Relaxed surfaces of BaMgNi2O6 (R-3)

Miller indices refer to the conventional cell with roughly a = 4.8 Å, c = 19.4 Å. A slab's termination, or an adsorbate's site, needn't be the most stable one. Unless it was free, the lattice is the bulk crystal's, which may come from another functional.

A (2-1-16) slab (6 Ba, 6 Mg, 12 Ni and 36 O atoms), relaxed in r2SCAN:
60
Lattice="8.501 0 0 -2.8702 8.0599 0 0 0 25.6842" pbc="T T F"
O 8.016 1.303 7.944
O 4.833 3.039 7.881
Ba 1.29 5.131 8.04
O 3.638 6.023 8.04
O 5.764 0.55 8.122
Ni 6.449 2.264 8.105
O -1.267 3.99 8.071
Mg 5.33 4.933 8.086
O -2.382 6.819 8.081
Ni 4.451 7.656 8.182
Ba 4.029 1.539 9.815
O -0.4 5.897 9.846
Mg -0.019 1.505 9.876
O 6.655 2.453 9.894
Ni -1.085 4.159 9.938
Ni -2.015 6.829 9.916
O 4.814 7.667 9.938
O 1.674 0.451 10.007
O 0.668 3.41 9.957
O 5.792 5.072 10.049
O 2.487 2.393 11.805
Ni 0.885 3.346 11.838
O -0.826 4.131 11.789
O -1.873 7.003 11.802
Ni 1.791 0.63 11.886
O 0.183 1.598 11.897
Mg -0.106 6.024 11.873
Ba 4.14 6.017 11.919
O 0.631 7.909 11.94
O 1.67 5.039 11.965
O 2.019 0.603 13.745
O 0.981 3.473 13.719
Mg 2.757 2.488 13.811
Ba 7.012 2.495 13.765
Ni 1.766 5.166 13.846
O 2.468 6.915 13.787
Ni 0.86 7.882 13.798
O 4.524 1.509 13.882
O 3.476 4.381 13.895
O 0.164 6.12 13.88
O 5.36 3.44 15.636
O 3.847 0.001 15.678
O 6.338 0.846 15.746
Ni 3.736 4.354 15.746
O 1.983 5.103 15.727
Ni 4.666 1.684 15.768
O 3.051 2.615 15.838
O 4.497 6.059 15.79
Mg 2.67 7.007 15.808
Ba -1.378 6.974 15.87
Ni 6.701 0.856 17.502
O 5.033 1.694 17.603
O 7.514 2.489 17.644
Ba 1.361 3.381 17.644
Mg 5.822 3.58 17.598
O 3.918 4.522 17.613
Ni 4.703 6.248 17.579
O 5.388 7.963 17.563
O 3.135 7.21 17.741
O 6.319 5.474 17.803

A (0001) slab (4 Ba, 4 Mg, 8 Ni and 24 O atoms), relaxed in r2SCAN:
40
Lattice="4.9396 0 0 0 8.5557 0 0 0 28.407" pbc="T T F"
Ba 0.036 0.124 8.266
O 1.573 2.934 10.05
O 4.044 4.139 10.026
O 1.79 5.731 10.002
O 4.081 7.274 10.042
O 4.207 1.394 10.113
O 1.586 8.496 10.07
Ni 4.938 2.874 11.034
Ni 2.469 4.28 11.004
Mg 0.008 5.681 10.958
Ni 2.47 7.119 11.018
Mg 2.456 1.458 11.135
Ni 4.939 0.001 11.16
O 0.868 4.19 12.01
O 3.182 5.717 11.992
O 0.699 1.427 12.124
O 3.343 2.997 12.061
O 0.902 7.189 12.051
O 3.352 8.442 12.101
Ba 4.915 2.91 14.192
Ba 2.494 7.072 14.215
O 4.058 1.54 16.306
O 4.066 6.985 16.346
O 1.771 8.555 16.283
O 1.567 2.792 16.356
O 4.227 4.265 16.415
O 1.602 5.792 16.397
Ni 2.471 1.425 17.247
Mg 0.014 8.523 17.272
Ni 0 2.863 17.389
Mg 2.462 4.301 17.449
Ni 0.001 5.702 17.403
Ni 2.472 7.108 17.373
O 3.202 0.032 18.294
O 0.884 1.485 18.337
O 3.329 2.708 18.365
O 0.68 4.25 18.405
O 3.365 5.843 18.381
O 0.897 7.048 18.357
Ba 2.434 1.302 20.141

A (10-14) slab (4 Ba, 4 Mg, 8 Ni and 24 O atoms), relaxed in r2SCAN:
40
Lattice="4.9396 0 0 0 8.501 0 0 0 28.0523" pbc="T T F"
O 2.14 2.51 8.643
O 3.106 5.997 8.618
Ni 2.68 4.136 8.742
O 4.368 3.785 8.801
Ba 4.795 1.3 9.122
Mg 4.938 5.561 9.307
O 0.886 7.279 9.714
O 1.729 4.767 10.087
Ni 2.472 6.472 10.325
O 3.365 8.081 10.583
O 4.056 5.794 11.103
Ni 4.937 7.434 11.381
O 0.666 0.664 11.706
O 1.587 6.666 11.998
Mg 2.455 8.456 12.372
Ba 2.47 4.176 12.562
O 3.337 1.695 12.914
O 4.209 7.693 13.072
Ni 4.934 0.886 13.457
O 0.893 2.481 13.85
O 1.577 0.17 14.203
Ni 2.476 1.765 14.595
O 3.2 3.459 14.981
O 4.072 0.956 15.138
Ba 0 6.976 15.49
Mg 0.015 2.696 15.68
O 0.883 4.486 16.055
O 1.803 1.987 16.346
Ni 2.473 3.718 16.671
O 3.353 5.358 16.95
O 4.045 3.071 17.469
Ni 4.937 4.68 17.727
O 0.74 6.385 17.965
O 1.584 3.873 18.338
Mg 2.471 5.591 18.745
Ba 2.614 1.351 18.931
Ni 4.73 7.016 19.31
O 3.042 7.367 19.252
O 0.33 0.141 19.409
O 4.304 5.155 19.434
